Relaxed crystal structures

K3Nb2S11 (C2/c), relaxed in r2SCAN+rVV10:
{"group": "C2/c", "cell": {"a": 35.596, "b": 7.815, "c": 12.116, "beta": 100.7}, "sites": [["K", "8f", 0.0327, 0.1804, 0.0921], ["K", "8f", 0.1173, 0.2742, 0.8297], ["K", "8f", 0.2086, 0.3457, 0.2581], ["Nb", "8f", 0.0818, 0.2017, 0.4259], ["Nb", "8f", 0.1778, 0.2157, 0.5838], ["S", "8f", 0.0381, 0.4446, 0.4281], ["S", "8f", 0.0446, 0.0157, 0.8505], ["S", "8f", 0.0496, 0.3064, 0.5773], ["S", "8f", 0.1051, 0.3297, 0.2684], ["S", "8f", 0.1189, 0.0432, 0.5968], ["S", "8f", 0.1326, 0.4549, 0.5526], ["S", "8f", 0.1399, 0.1406, 0.3536], ["S", "8f", 0.164, 0.095, 0.0553], ["S", "8f", 0.184, 0.4941, 0.4987], ["S", "8f", 0.2037, 0.2376, 0.7649], ["S", "8f", 0.2344, 0.1366, 0.502]]}

KNaAg2GeS4 (F222), relaxed in r2SCAN+rVV10:
{"group": "F222", "cell": {"a": 6.465, "b": 13.001, "c": 19.767}, "sites": [["K", "8g", 0, 0, 0.1885], ["Na", "8h", 0.25, 0.25, 0.5604], ["Ag", "8g", 0, 0, 0.4252], ["Ag", "8h", 0.25, 0.25, 0.3275], ["Ge", "4a", 0, 0, 0], ["Ge", "4d", 0.25, 0.25, 0.75], ["S", "16k", 0.9366, 0.1485, 0.3173], ["S", "16k", 0.805, 0.6083, 0.4409]]}

K2Re3S6 (C2/c), relaxed in r2SCAN+rVV10:
{"group": "C2/c", "cell": {"a": 16.446, "b": 9.684, "c": 11.831, "beta": 91.31}, "sites": [["K", "4e", 0, 0.1075, 0.25], ["K", "4e", 0, 0.7147, 0.25], ["K", "8f", 0.1152, 0.2581, 0.0206], ["Re", "8f", 0.1561, 0.3481, 0.4739], ["Re", "8f", 0.2068, 0.1765, 0.6301], ["Re", "8f", 0.2076, 0.1042, 0.4162], ["S", "8f", 0.0293, 0.4713, 0.4245], ["S", "8f", 0.0821, 0.1377, 0.5194], ["S", "8f", 0.1467, 0.0867, 0.8045], ["S", "8f", 0.163, 0.4091, 0.6699], ["S", "8f", 0.1642, 0.276, 0.28], ["S", "8f", 0.2428, 0.4577, 0.9314]]}

K2Tc3S6 (C2/c), relaxed in r2SCAN+rVV10:
{"group": "C2/c", "cell": {"a": 16.402, "b": 9.654, "c": 11.824, "beta": 91.32}, "sites": [["K", "4e", 0, 0.1045, 0.25], ["K", "4e", 0, 0.7144, 0.25], ["K", "8f", 0.1155, 0.2585, 0.0219], ["Tc", "8f", 0.1567, 0.3474, 0.4738], ["Tc", "8f", 0.2071, 0.1776, 0.6297], ["Tc", "8f", 0.2077, 0.1043, 0.4172], ["S", "8f", 0.0292, 0.4719, 0.4247], ["S", "8f", 0.0828, 0.1383, 0.52], ["S", "8f", 0.1474, 0.0884, 0.8055], ["S", "8f", 0.1636, 0.4099, 0.6682], ["S", "8f", 0.1643, 0.2749, 0.2816], ["S", "8f", 0.2429, 0.4596, 0.9303]]}
